Relaxed structures from a DFT study of these cases:
- H2 adsorbed on a full inhibitor layer of (dimethylamino)trimethylsilane (bound by SiMe3(NMe2) + H* → SiC3H9* + C2H7N; 2.7 per nm²) on amorphous MoO3 with 4.1 OH per nm² (a model of molybdenum's native oxide)
- the reaction C3H9OSi* + H2 → C3H10OSi + H* at a full inhibitor layer of (dimethylamino)trimethylsilane (bound by SiMe3(NMe2) + H* → SiC3H9* + C2H7N; 2.7 per nm²) on amorphous MoO3 with 4.1 OH per nm² (a model of molybdenum's native oxide)
- the reaction C3H9Si* + H2 → C3H10Si + H* at a full inhibitor layer of (dimethylamino)trimethylsilane (bound by SiMe3(NMe2) + H* → SiC3H9* + C2H7N; 2.7 per nm²) on amorphous MoO3 with 4.1 OH per nm² (a model of molybdenum's native oxide)

They can include metastable forms and reference structures, such as a clean host or a free molecule. Learned potentials proposed many of the starting structures, and made any amorphous part.

A slab (C12H38Mo24O75Si4), relaxed in r2SCAN+rVV10 with the first 43 atoms held:
153
Lattice="13 0 0 -6.5 11.2583 0 0 0 30" pbc="T T F"
O -2.151 4.494 6
O -0.95 9.185 7.229
O 8.567 1.091 7.396
Mo -2.117 4.834 7.626
O -1.539 6.527 7.747
O 6.435 5.624 7.984
O 9.152 5.327 8.115
O -0.499 4.087 8.322
O 10.257 3.019 8.43
O 5.813 8.746 8.506
O 2.169 2.164 8.592
O 3.189 4.625 8.637
Mo -1.074 8.255 8.609
O 0.763 7.199 8.722
Mo 8.963 1.84 8.828
O 2.924 8.847 8.979
O 7.749 3.328 9.081
Mo 7.602 5.463 9.164
O -2.623 8.65 9.317
O 4.824 2.537 9.488
Mo 2.947 3.269 9.6
O 0.022 9.267 9.84
O 9.829 0.616 9.915
O -0.38 1.605 9.937
O 7.693 7.056 9.885
Mo 1.635 8.255 9.87
Mo -0.291 3.282 9.985
O -5.095 9.765 10.029
O 7.378 1.193 10.089
Mo 6.277 8.704 10.109
O -2.503 11.09 10.23
Mo 6.331 2.698 10.397
O 1.331 3.843 10.587
O 6.424 4.612 10.554
O -1.199 6.78 10.633
O 5.244 7.024 10.683
O 5.21 9.742 10.908
Mo -3.538 9.984 10.949
O 9.081 5.018 10.977
O -1.529 3.874 11.064
O 2.178 7.141 11.236
O 3.85 4.557 11.278
O 2.118 9.838 11.312
O 3.057 2.072 11.452
Mo 9.007 0.255 11.624
O 9.051 2.452 11.702
Mo 4.914 5.754 11.89
O -2.706 8.595 11.987
O 5.982 2.446 12.053
Mo 9.663 4.034 12.279
Mo -1.503 7.235 12.258
O 7.188 8.296 12.379
O -4.092 10.9 12.351
O 10.305 0.209 12.671
O 0.163 7.738 12.77
O 7.517 0.492 12.856
O 0.836 1.982 12.979
O -2.139 5.757 12.95
Mo 2.752 1.681 13.113
O 6.082 5.058 13.091
O 3.933 6.696 13.071
Mo 2.008 7.209 13.211
O 11.104 3.08 13.44
O 4.537 0.812 13.577
O 8.603 4.406 13.612
O 3.205 3.081 13.934
Mo 6.26 1.144 14
O 1.569 5.854 14.113
Mo 7.098 8.376 14.112
Mo -0.509 2.292 14.216
O 2.303 8.538 14.246
O -1.839 8.049 14.482
O 6.587 2.82 14.642
O 5.698 9.311 14.607
O 7.015 6.715 14.767
O 2.114 0.71 14.924
Mo 6.74 4.74 14.925
O -4.447 9.097 14.853
H 2.931 9.78 14.938
O 12.05 0.784 14.969
O 6.524 0.193 15.36
O 0.129 3.337 15.404
O 3.393 10.543 15.394
H -0.672 4.776 15.837
O 5.325 4.864 15.805
O -2.569 10.301 15.907
Mo -2.552 8.344 16.013
O 10.216 3.197 16.193
O 8.006 4.706 16.188
O -1.308 5.454 16.162
O -3.509 6.858 16.264
Mo 4.973 10.45 16.302
Mo -4.274 10.921 16.335
H 2.545 3.779 16.469
Mo 9.99 4.819 16.649
H 1.551 7.013 16.556
O -6.038 10.553 16.582
H 5.168 2.27 16.712
H 1.767 8.764 16.672
O 4.757 9.012 17.141
O -1.219 8.176 17.214
H 6.543 7.406 17.323
C 1.61 7.854 17.252
O -3.966 9.193 17.485
O 11.129 0.432 17.59
O 2.539 0.874 17.642
H 8.235 0.909 17.632
C 2.444 3.746 17.556
C 5.065 2.148 17.792
H 1.38 3.772 17.797
H 2.491 7.704 17.882
H 2.913 4.651 17.955
H 5.501 1.185 18.065
H 8.675 2.52 18.205
Si 3.282 2.265 18.278
H 5.653 2.94 18.262
O 9.956 4.813 18.343
H 7.489 6.252 18.263
C 6.998 7.226 18.296
Si 0.08 7.98 18.276
C 8.627 1.468 18.486
H -0.408 5.597 18.63
H 0.337 10.392 18.694
Si -4.786 8.544 18.794
Si 10.29 0.822 19
H 6.182 7.173 19.023
H 6.634 10.459 19.12
H 7.918 1.367 19.312
H -1.5 2.946 19.263
C -0.166 6.439 19.282
C 0.044 9.534 19.303
H -3.005 6.958 19.427
H 3.093 9.737 19.36
H -0.958 9.722 19.694
C -5.592 9.963 19.705
H 0.775 6.209 19.791
C 11.343 2.064 19.886
C -3.519 7.782 19.923
H -0.948 6.527 20.034
C 3.607 10.494 19.957
H -4.846 10.713 19.978
H -0.687 1.632 20.143
C 3.039 2.135 20.117
H 0.732 9.467 20.148
H -2.782 8.505 20.275
H 4.571 10.084 20.26
H 1.978 2.113 20.376
H 3.51 1.237 20.522
H 3.486 2.999 20.615
H 6.957 9.594 20.63
H 10.864 2.397 20.81
H -4.022 7.363 20.8
H 3.013 10.669 20.859

A slab (C12H40Mo24O75Si4), relaxed in r2SCAN+rVV10 with the first 43 atoms held:
155
Lattice="13 0 0 -6.5 11.2583 0 0 0 30" pbc="T T F"
O -2.151 4.494 6
O -0.95 9.185 7.229
O 8.567 1.091 7.396
Mo -2.117 4.834 7.626
O -1.539 6.527 7.747
O 6.435 5.624 7.984
O 9.152 5.327 8.115
O -0.499 4.087 8.322
O 10.257 3.019 8.43
O 5.813 8.746 8.506
O 2.169 2.164 8.592
O 3.189 4.625 8.637
Mo -1.074 8.255 8.609
O 0.763 7.199 8.722
Mo 8.963 1.84 8.828
O 2.924 8.847 8.979
O 7.749 3.328 9.081
Mo 7.602 5.463 9.164
O -2.623 8.65 9.317
O 4.824 2.537 9.488
Mo 2.947 3.269 9.6
O 0.022 9.267 9.84
O 9.829 0.616 9.915
O -0.38 1.605 9.937
O 7.693 7.056 9.885
Mo 1.635 8.255 9.87
Mo -0.291 3.282 9.985
O -5.095 9.765 10.029
O 7.378 1.193 10.089
Mo 6.277 8.704 10.109
O -2.503 11.09 10.23
Mo 6.331 2.698 10.397
O 1.331 3.843 10.587
O 6.424 4.612 10.554
O -1.199 6.78 10.633
O 5.244 7.024 10.683
O 5.21 9.742 10.908
Mo -3.538 9.984 10.949
O 9.081 5.018 10.977
O -1.529 3.874 11.064
O 2.178 7.141 11.236
O 3.85 4.557 11.278
O 2.118 9.838 11.312
O 3.016 2.066 11.466
Mo 9.002 0.258 11.623
O 9.046 2.455 11.693
Mo 4.915 5.753 11.889
O -2.697 8.599 11.986
O 5.976 2.453 12.053
Mo 9.666 4.032 12.275
Mo -1.499 7.236 12.259
O 7.249 8.278 12.34
O -4.094 10.886 12.359
O 10.302 0.22 12.669
O 7.509 0.506 12.845
O 0.171 7.737 12.762
O -2.139 5.758 12.949
O 0.79 1.886 13.036
Mo 2.715 1.664 13.126
O 6.082 5.061 13.089
O 3.929 6.69 13.074
Mo 1.988 7.125 13.206
O 11.102 3.055 13.428
O 4.52 0.833 13.574
O 8.606 4.406 13.608
O 3.143 3.077 13.937
O 1.515 5.679 13.926
Mo 6.245 1.166 13.984
Mo 7.131 8.387 14.069
Mo -0.555 2.252 14.263
O 2.225 8.322 14.414
O -1.795 8.068 14.479
O 5.742 9.378 14.494
O 6.582 2.831 14.645
O 7.004 6.737 14.752
O -4.429 9.1 14.831
Mo 6.752 4.754 14.925
O 2.125 0.687 14.983
H 2.875 9.634 14.966
O 11.962 0.796 15.1
O 6.505 0.197 15.331
O 3.362 10.437 15.32
O 0.121 3.33 15.399
H -0.654 4.828 15.726
O 5.347 4.881 15.819
O -2.561 10.274 15.937
O -1.301 5.51 16.016
Mo -2.493 8.352 16.019
O 10.261 3.244 16.115
H 1.23 6.806 16.089
O 8.029 4.723 16.174
O -3.488 6.874 16.233
Mo 4.928 10.288 16.245
H 2.912 3.502 16.314
Mo -4.305 10.863 16.371
Mo 10.028 4.866 16.588
O 6.938 10.491 16.594
O 4.763 8.744 16.881
H 1.317 10.047 16.894
H 5.393 1.152 17.208
C 1.331 6.759 17.171
O -1.158 8.19 17.226
H 6.601 7.259 17.266
C 2.711 3.56 17.386
H 2.392 6.88 17.409
H 8.758 1.87 17.505
H 1.631 3.634 17.518
H 1.01 5.769 17.491
O -3.964 9.133 17.49
O 11.036 0.056 17.691
O 2.547 0.759 17.72
H -0.8 2.827 17.745
H 5.671 2.813 17.74
H 3.173 4.48 17.752
C 1.119 9.742 17.922
C 5.205 1.863 18.016
Si 0.339 8.064 18.014
H 7.53 6.119 18.24
Si 3.386 2.118 18.312
O 10.074 4.861 18.281
C 7.034 7.09 18.25
H 0.48 10.504 18.373
H 2.072 9.728 18.46
C 8.983 1.806 18.57
C -0.878 2.408 18.749
Si -4.784 8.427 18.777
Si 10.714 1.207 18.881
H 5.712 1.488 18.906
H 8.277 1.113 19.03
H 0.048 1.866 18.962
H 8.838 2.795 19.01
H 6.203 7.04 18.961
H -2.144 10.269 19.029
H 6.464 10.166 19.119
H -2.859 6.999 19.413
H -0.977 3.23 19.461
H -1.785 10.575 19.603
C 7.318 9.79 19.683
H -0.543 6.628 19.827
C 0.008 7.57 19.775
C -3.527 7.686 19.931
H -5.021 10.632 19.902
C 2.991 2.191 20.128
H 1.928 2.354 20.309
H 0.971 7.418 20.274
H -0.547 8.322 20.335
H -2.931 8.443 20.441
C 10.753 0.346 20.534
H 3.629 10.708 20.529
H 3.291 1.275 20.641
H 3.537 3.021 20.585
H 6.946 9.4 20.635
H -4.056 7.104 20.692
H 11.759 0.062 20.839
H 10.347 1.022 21.293

A slab (C12H40Mo24O75Si4), relaxed in r2SCAN+rVV10 with the first 43 atoms held:
155
Lattice="13 0 0 -6.5 11.2583 0 0 0 30" pbc="T T F"
O -2.151 4.494 6
O -0.95 9.185 7.229
O 8.567 1.091 7.396
Mo -2.117 4.834 7.626
O -1.539 6.527 7.747
O 6.435 5.624 7.984
O 9.152 5.327 8.115
O -0.499 4.087 8.322
O 10.257 3.019 8.43
O 5.813 8.746 8.506
O 2.169 2.164 8.592
O 3.189 4.625 8.637
Mo -1.074 8.255 8.609
O 0.763 7.199 8.722
Mo 8.963 1.84 8.828
O 2.924 8.847 8.979
O 7.749 3.328 9.081
Mo 7.602 5.463 9.164
O -2.623 8.65 9.317
O 4.824 2.537 9.488
Mo 2.947 3.269 9.6
O 0.022 9.267 9.84
O 9.829 0.616 9.915
O -0.38 1.605 9.937
O 7.693 7.056 9.885
Mo 1.635 8.255 9.87
Mo -0.291 3.282 9.985
O -5.095 9.765 10.029
O 7.378 1.193 10.089
Mo 6.277 8.704 10.109
O -2.503 11.09 10.23
Mo 6.331 2.698 10.397
O 1.331 3.843 10.587
O 6.424 4.612 10.554
O -1.199 6.78 10.633
O 5.244 7.024 10.683
O 5.21 9.742 10.908
Mo -3.538 9.984 10.949
O 9.081 5.018 10.977
O -1.529 3.874 11.064
O 2.178 7.141 11.236
O 3.85 4.557 11.278
O 2.118 9.838 11.312
O 3.056 2.068 11.446
Mo 9.006 0.256 11.625
O 9.047 2.451 11.691
Mo 4.913 5.755 11.889
O -2.698 8.602 12
O 5.983 2.448 12.053
Mo 9.664 4.028 12.274
Mo -1.5 7.237 12.258
O -4.094 10.9 12.348
O 7.205 8.312 12.376
O 10.305 0.21 12.671
O 0.163 7.743 12.771
O 7.52 0.497 12.859
O 0.835 1.969 12.976
O -2.139 5.763 12.955
Mo 2.751 1.678 13.108
O 6.086 5.06 13.086
O 3.934 6.694 13.071
Mo 2.009 7.211 13.21
O 11.097 3.061 13.427
O 4.538 0.811 13.571
O 8.609 4.396 13.611
O 3.204 3.082 13.923
Mo 6.258 1.149 13.999
O 1.568 5.853 14.109
Mo 7.122 8.382 14.111
Mo -0.515 2.277 14.207
O 2.305 8.537 14.245
O -1.805 8.047 14.545
O 6.574 2.828 14.642
O 5.716 9.304 14.615
O 7.047 6.712 14.754
O 2.128 0.697 14.914
Mo 6.739 4.747 14.919
O -4.435 9.108 14.858
O 12.056 0.774 14.976
H 2.94 9.774 14.957
O 6.519 0.203 15.361
O 0.117 3.336 15.384
O 3.408 10.533 15.411
H -0.698 4.778 15.771
O 5.325 4.891 15.796
O -2.547 10.29 15.938
O -1.339 5.455 16.088
Mo -2.512 8.333 16.08
O 10.221 3.178 16.173
O 8.004 4.703 16.187
H 2.643 3.751 16.272
O -3.503 6.87 16.3
Mo 4.992 10.431 16.313
Mo -4.256 10.92 16.334
H 1.526 6.911 16.412
Mo 9.979 4.799 16.625
O -6.019 10.548 16.593
H 1.753 8.645 16.683
H 5.25 2.266 16.796
O 4.772 8.988 17.141
C 1.613 7.684 17.179
H 6.584 7.395 17.294
O -1.197 8.143 17.311
C 2.483 3.775 17.351
H 1.409 3.831 17.533
O -3.948 9.199 17.511
O 11.153 0.404 17.611
O 2.559 0.902 17.614
H 8.17 0.596 17.736
H 2.946 4.693 17.728
H 2.516 7.478 17.761
C 5.07 2.222 17.872
H 8.62 2.288 17.946
H 5.516 1.301 18.247
Si 3.252 2.337 18.217
H 5.595 3.071 18.318
O 9.974 4.795 18.319
H 7.484 6.237 18.273
C 7.005 7.218 18.283
Si 0.131 7.724 18.277
C 8.593 1.317 18.441
H -0.318 5.295 18.384
Si -4.774 8.523 18.806
Si 10.28 0.786 19.004
H 6.167 7.183 18.984
C -0.148 6.089 19.11
H 0.417 10.048 19.114
H 6.635 10.421 19.149
H -2.406 10.556 19.105
H -1.617 2.977 19.238
H 7.92 1.389 19.3
H -2.993 6.924 19.405
H 3.316 9.647 19.398
C 0.288 9.06 19.561
H 0.762 5.847 19.669
C -5.582 9.933 19.729
H -2.078 10.861 19.697
H -0.982 6.099 19.812
C 11.254 2.099 19.873
C -3.516 7.728 19.924
C 2.839 2.359 20.03
C 3.672 10.48 20.008
H -4.842 10.69 19.999
H -0.762 1.714 20.154
H 1.757 2.353 20.177
H 1.169 8.851 20.173
H -0.577 9.089 20.223
H -2.788 8.441 20.311
H 4.637 10.201 20.43
H 3.228 3.276 20.482
H 3.263 1.513 20.571
H 6.975 9.557 20.655
H 10.747 2.426 20.784
H -4.031 7.274 20.776
H 2.966 10.616 20.832

A slab (C12H38Mo24O75Si4), relaxed in r2SCAN+rVV10 with the first 43 atoms held:
153
Lattice="13 0 0 -6.5 11.2583 0 0 0 30" pbc="T T F"
O -2.151 4.494 6
O -0.95 9.185 7.229
O 8.567 1.091 7.396
Mo -2.117 4.834 7.626
O -1.539 6.527 7.747
O 6.435 5.624 7.984
O 9.152 5.327 8.115
O -0.499 4.087 8.322
O 10.257 3.019 8.43
O 5.813 8.746 8.506
O 2.169 2.164 8.592
O 3.189 4.625 8.637
Mo -1.074 8.255 8.609
O 0.763 7.199 8.722
Mo 8.963 1.84 8.828
O 2.924 8.847 8.979
O 7.749 3.328 9.081
Mo 7.602 5.463 9.164
O -2.623 8.65 9.317
O 4.824 2.537 9.488
Mo 2.947 3.269 9.6
O 0.022 9.267 9.84
O 9.829 0.616 9.915
O -0.38 1.605 9.937
O 7.693 7.056 9.885
Mo 1.635 8.255 9.87
Mo -0.291 3.282 9.985
O -5.095 9.765 10.029
O 7.378 1.193 10.089
Mo 6.277 8.704 10.109
O -2.503 11.09 10.23
Mo 6.331 2.698 10.397
O 1.331 3.843 10.587
O 6.424 4.612 10.554
O -1.199 6.78 10.633
O 5.244 7.024 10.683
O 5.21 9.742 10.908
Mo -3.538 9.984 10.949
O 9.081 5.018 10.977
O -1.529 3.874 11.064
O 2.178 7.141 11.236
O 3.85 4.557 11.278
O 2.118 9.838 11.312
O 3.045 2.055 11.406
Mo 9.019 0.254 11.629
O 9.062 2.442 11.696
Mo 4.915 5.752 11.889
O -2.703 8.598 11.988
O 5.987 2.436 12.051
Mo 9.657 4.032 12.28
Mo -1.498 7.243 12.261
O -4.109 10.899 12.346
O 7.178 8.19 12.353
O 10.311 0.196 12.684
O 0.166 7.744 12.783
O 7.535 0.483 12.877
O 0.857 1.991 13.028
O -2.135 5.766 12.956
Mo 2.777 1.701 13.077
O 6.066 5.032 13.084
O 3.941 6.711 13.068
Mo 2.027 7.25 13.212
O 11.103 3.036 13.445
O 4.532 0.788 13.507
O 8.576 4.382 13.592
O 3.262 3.116 13.85
Mo 6.242 1.113 13.988
Mo 7.162 8.296 14.085
O 1.605 5.926 14.165
O 2.354 8.609 14.202
Mo -0.496 2.313 14.253
O 6.543 2.776 14.641
O -1.845 8.114 14.562
O 5.925 9.471 14.587
O -4.269 8.778 14.709
O 6.887 6.691 14.811
O 2.251 0.782 14.932
Mo 6.682 4.701 14.943
H 2.989 9.728 15.003
O 12.164 0.819 15.106
O 6.43 0.154 15.359
O 0.118 3.431 15.383
O 3.497 10.47 15.468
O 5.253 4.81 15.805
O -3.016 6.107 15.782
Mo -2.769 7.861 16.012
O 10.033 2.855 16.096
O 7.928 4.617 16.187
H 1.039 9.218 16.329
Mo 5.111 10.358 16.272
H 2.66 3.976 16.371
O -2.864 10.079 16.47
Mo -4.195 11.202 16.46
H -0.642 4.445 16.556
H 1.447 7.511 16.561
O -5.787 10.493 16.714
Mo 9.915 4.371 16.854
O 5.019 8.852 17.012
H 5.372 2.25 17.052
C 1.251 8.454 17.079
O -1.284 4.742 17.241
O -4.273 7.949 17.243
O -1.5 7.832 17.305
C 2.532 4.046 17.453
H 2.168 8.737 17.604
O 11.313 0.218 17.68
O 2.605 1.193 17.745
H 1.463 4.11 17.668
H 8.677 1.732 17.757
H 3.005 4.979 17.775
H 8.268 0.04 18.033
H 6.003 6.771 17.957
C 5.129 2.474 18.093
Si -0.173 8.283 18.242
H -0.752 10.666 18.229
H 5.628 3.415 18.344
Si 3.299 2.626 18.355
O 9.323 4.165 18.427
C 8.703 0.93 18.493
H 7.115 5.494 18.486
H 5.557 1.685 18.714
C 6.741 6.494 18.712
Si 8.143 7.717 18.771
H 0.138 5.968 18.997
C -0.658 9.908 19.01
Si 10.428 0.576 19.073
H 6.68 9.736 19.051
H -1.489 2.796 19.195
H 8.075 1.222 19.338
H -2.923 6.276 19.481
C 0.13 6.942 19.49
C 7.578 9.338 19.52
H -1.614 9.834 19.533
H -4.641 10.104 19.466
H 3.663 9.416 19.564
H 6.237 6.455 19.683
H 0.097 10.244 19.725
C 11.321 1.979 19.893
C -3.496 7.105 19.898
H 1.108 7.1 19.954
H -2.804 7.912 20.146
C 3.932 10.305 20.14
C 2.848 2.621 20.158
H -0.721 1.628 20.285
H 1.765 2.673 20.289
H -0.622 6.917 20.277
H 7.367 9.174 20.581
H 4.903 10.123 20.602
H 3.213 1.721 20.657
H 10.74 2.384 20.725
H 3.287 3.485 20.662
H 9.062 6.753 20.835
H 3.195 10.416 20.941

A slab (C12H38Mo24O75Si4), relaxed in r2SCAN+rVV10 with the first 43 atoms held:
153
Lattice="13 0 0 -6.5 11.2583 0 0 0 30" pbc="T T F"
O -2.151 4.494 6
O -0.95 9.185 7.229
O 8.567 1.091 7.396
Mo -2.117 4.834 7.626
O -1.539 6.527 7.747
O 6.435 5.624 7.984
O 9.152 5.327 8.115
O -0.499 4.087 8.322
O 10.257 3.019 8.43
O 5.813 8.746 8.506
O 2.169 2.164 8.592
O 3.189 4.625 8.637
Mo -1.074 8.255 8.609
O 0.763 7.199 8.722
Mo 8.963 1.84 8.828
O 2.924 8.847 8.979
O 7.749 3.328 9.081
Mo 7.602 5.463 9.164
O -2.623 8.65 9.317
O 4.824 2.537 9.488
Mo 2.947 3.269 9.6
O 0.022 9.267 9.84
O 9.829 0.616 9.915
O -0.38 1.605 9.937
O 7.693 7.056 9.885
Mo 1.635 8.255 9.87
Mo -0.291 3.282 9.985
O -5.095 9.765 10.029
O 7.378 1.193 10.089
Mo 6.277 8.704 10.109
O -2.503 11.09 10.23
Mo 6.331 2.698 10.397
O 1.331 3.843 10.587
O 6.424 4.612 10.554
O -1.199 6.78 10.633
O 5.244 7.024 10.683
O 5.21 9.742 10.908
Mo -3.538 9.984 10.949
O 9.081 5.018 10.977
O -1.529 3.874 11.064
O 2.178 7.141 11.236
O 3.85 4.557 11.278
O 2.118 9.838 11.312
O 3.015 2.065 11.464
Mo 9 0.258 11.625
O 9.048 2.454 11.693
Mo 4.915 5.753 11.888
O -2.694 8.602 11.987
O 5.977 2.453 12.053
Mo 9.669 4.032 12.273
Mo -1.496 7.24 12.259
O 7.262 8.266 12.32
O -4.095 10.887 12.358
O 10.305 0.222 12.664
O 0.175 7.736 12.762
O 7.512 0.508 12.854
O -2.14 5.766 12.95
O 0.791 1.886 13.04
Mo 2.716 1.665 13.126
O 6.089 5.068 13.086
O 3.924 6.683 13.076
Mo 1.979 7.094 13.207
O 11.11 3.065 13.433
O 4.522 0.831 13.57
O 8.613 4.404 13.609
O 3.151 3.078 13.931
O 1.497 5.63 13.883
Mo 6.243 1.173 13.986
Mo 7.141 8.385 14.048
Mo -0.556 2.245 14.266
O -1.783 8.08 14.479
O 2.206 8.255 14.455
O 5.743 9.369 14.456
O 6.57 2.842 14.644
O 7.024 6.741 14.747
O -4.424 9.113 14.803
Mo 6.756 4.762 14.924
H 2.869 9.575 14.943
O 2.133 0.691 14.986
O 11.941 0.781 15.078
O 6.497 0.219 15.345
O 3.356 10.39 15.275
O 0.122 3.301 15.423
H -0.66 4.809 15.702
O 5.352 4.91 15.814
O -2.565 10.268 15.947
O -1.311 5.498 15.961
Mo -2.489 8.347 16.018
O 10.26 3.233 16.124
H 1.198 6.618 16.124
O 8.032 4.72 16.175
O -3.486 6.869 16.204
Mo 4.918 10.259 16.208
H 3.225 3.374 16.322
Mo -4.32 10.847 16.36
Mo 10.03 4.862 16.572
O 6.921 10.48 16.559
O 4.778 8.712 16.845
H 1.336 9.919 16.754
C 1.282 6.624 17.208
O -1.162 8.16 17.233
H 5.447 1.194 17.285
H 8.721 1.81 17.448
C 2.911 3.477 17.363
H 1.828 3.608 17.362
H 6.584 7.185 17.371
H 2.344 6.711 17.457
O -3.997 9.109 17.456
H 0.916 5.665 17.578
O 11.005 0.023 17.653
O 2.494 0.717 17.74
H -0.816 2.795 17.742
H 3.371 4.389 17.751
C 1.179 9.657 17.799
Si 0.35 8.012 17.989
H 0.583 10.454 18.247
C 5.168 1.548 18.279
O 10.099 4.886 18.265
H 7.621 6.081 18.281
C 7.086 7.03 18.325
H 2.154 9.635 18.294
Si 3.377 2.018 18.385
C 8.951 1.789 18.513
H 5.8 2.409 18.516
C -0.909 2.362 18.738
Si 10.672 1.17 18.843
Si -4.776 8.43 18.778
H 8.831 2.801 18.909
H 5.403 0.754 18.992
H 8.23 1.137 19.009
H 0.009 1.807 18.952
H 6.305 6.943 19.088
H 6.373 10.066 19.083
H -2.824 7.065 19.445
H -1.008 3.173 19.462
C 7.26 9.773 19.644
C 0.056 7.632 19.785
H -5.138 10.667 19.82
H -0.528 6.718 19.916
C -3.441 7.826 19.922
C 2.848 2.174 20.16
H -2.798 8.646 20.249
H 1.795 2.443 20.256
H 1.029 7.475 20.26
H -0.449 8.439 20.316
C 10.68 0.298 20.49
H 3.541 10.671 20.471
H 3.436 2.958 20.646
H 6.929 9.395 20.616
H 3.019 1.247 20.711
H -3.89 7.374 20.812
H 5.179 11.253 20.803
H 10.278 0.975 21.25

A slab (C9H30Mo24O74Si3), relaxed in r2SCAN+rVV10 with the first 43 atoms held:
140
Lattice="13 0 0 -6.5 11.2583 0 0 0 30" pbc="T T F"
O -2.151 4.494 6
O -0.95 9.185 7.229
O 8.567 1.091 7.396
Mo -2.117 4.834 7.626
O -1.539 6.527 7.747
O 6.435 5.624 7.984
O 9.152 5.327 8.115
O -0.499 4.087 8.322
O 10.257 3.019 8.43
O 5.813 8.746 8.506
O 2.169 2.164 8.592
O 3.189 4.625 8.637
Mo -1.074 8.255 8.609
O 0.763 7.199 8.722
Mo 8.963 1.84 8.828
O 2.924 8.847 8.979
O 7.749 3.328 9.081
Mo 7.602 5.463 9.164
O -2.623 8.65 9.317
O 4.824 2.537 9.488
Mo 2.947 3.269 9.6
O 0.022 9.267 9.84
O 9.829 0.616 9.915
O -0.38 1.605 9.937
O 7.693 7.056 9.885
Mo 1.635 8.255 9.87
Mo -0.291 3.282 9.985
O -5.095 9.765 10.029
O 7.378 1.193 10.089
Mo 6.277 8.704 10.109
O -2.503 11.09 10.23
Mo 6.331 2.698 10.397
O 1.331 3.843 10.587
O 6.424 4.612 10.554
O -1.199 6.78 10.633
O 5.244 7.024 10.683
O 5.21 9.742 10.908
Mo -3.538 9.984 10.949
O 9.081 5.018 10.977
O -1.529 3.874 11.064
O 2.178 7.141 11.236
O 3.85 4.557 11.278
O 2.118 9.838 11.312
O 3.005 2.068 11.478
Mo 9.016 0.254 11.63
O 9.05 2.454 11.701
Mo 4.918 5.754 11.883
O -2.706 8.583 11.964
O 6.001 2.457 12.057
Mo 9.667 4.034 12.277
Mo -1.491 7.243 12.26
O 7.114 8.212 12.283
O -4.1 10.884 12.355
O 10.322 0.207 12.668
O 0.194 7.733 12.741
O 7.55 0.5 12.896
O -2.127 5.766 12.956
Mo 2.744 1.663 13.148
O 0.817 1.907 13.12
O 6.098 5.054 13.08
O 3.927 6.676 13.073
Mo 1.969 7.074 13.205
O 11.081 3.018 13.447
O 4.575 0.81 13.499
O 8.621 4.417 13.618
O 1.5 5.59 13.843
O 3.216 3.068 13.947
Mo 6.26 1.158 14.002
Mo 7.217 8.346 14.011
Mo -0.552 2.288 14.308
O -1.691 8.182 14.414
O -4.168 8.773 14.446
O 2.229 8.202 14.48
O 6.088 9.586 14.637
O 6.584 2.837 14.652
O 6.947 6.746 14.769
Mo 6.716 4.762 14.914
O 2.325 0.66 14.967
H 2.955 9.432 14.981
O 12.062 0.842 15.232
O 3.475 10.245 15.298
O 6.433 0.207 15.381
O 0.08 3.441 15.387
H -0.76 4.883 15.761
O 5.29 4.89 15.768
Mo -2.546 8.333 15.903
H 2.526 4.608 16.034
O -1.41 5.545 16.089
O 10.235 3.223 16.212
O 7.982 4.748 16.196
Mo 5.018 10.263 16.239
O -3.539 6.93 16.292
O -3.238 9.924 16.488
Mo 2.068 0.195 16.655
Mo 9.936 4.838 16.661
H 4.787 2.424 16.77
O 5.066 8.731 16.917
O -5.935 10.637 17.017
C 2.333 4.704 17.103
H 1.848 7.945 17.07
O -1.209 8.257 17.13
H 1.509 9.678 17.091
H 1.282 4.966 17.231
O 1.837 1.89 17.348
H 8.682 1.859 17.529
H 2.949 5.525 17.484
O 10.97 0.013 17.647
C 1.524 8.773 17.704
C 4.557 2.686 17.806
H 3.187 0.23 17.94
H -0.965 2.765 18.02
Si 2.763 3.15 18.01
H 5.194 3.534 18.07
O 9.948 4.858 18.349
H 4.833 1.843 18.441
Si -0.159 8.468 18.417
H 2.271 8.907 18.491
C 8.803 1.574 18.574
H -0.782 10.83 18.665
H 8.099 0.768 18.794
H -0.013 6.043 18.807
Si 10.542 1.016 18.924
C -1.148 2.324 19.002
H 8.543 2.436 19.193
H -0.215 1.87 19.343
C -0.782 9.964 19.332
C -0.271 6.909 19.421
H -1.421 3.125 19.692
H -1.801 9.817 19.695
C 2.335 3.264 19.818
H -1.285 6.754 19.797
H 1.319 3.631 19.97
H -0.145 10.198 20.19
H 2.43 2.296 20.315
H 3.02 3.959 20.311
H 0.412 6.937 20.274
H 3.373 10.392 20.392
C 4.089 11.214 20.455
H 5.082 10.788 20.614
H 10.335 0.551 21.335
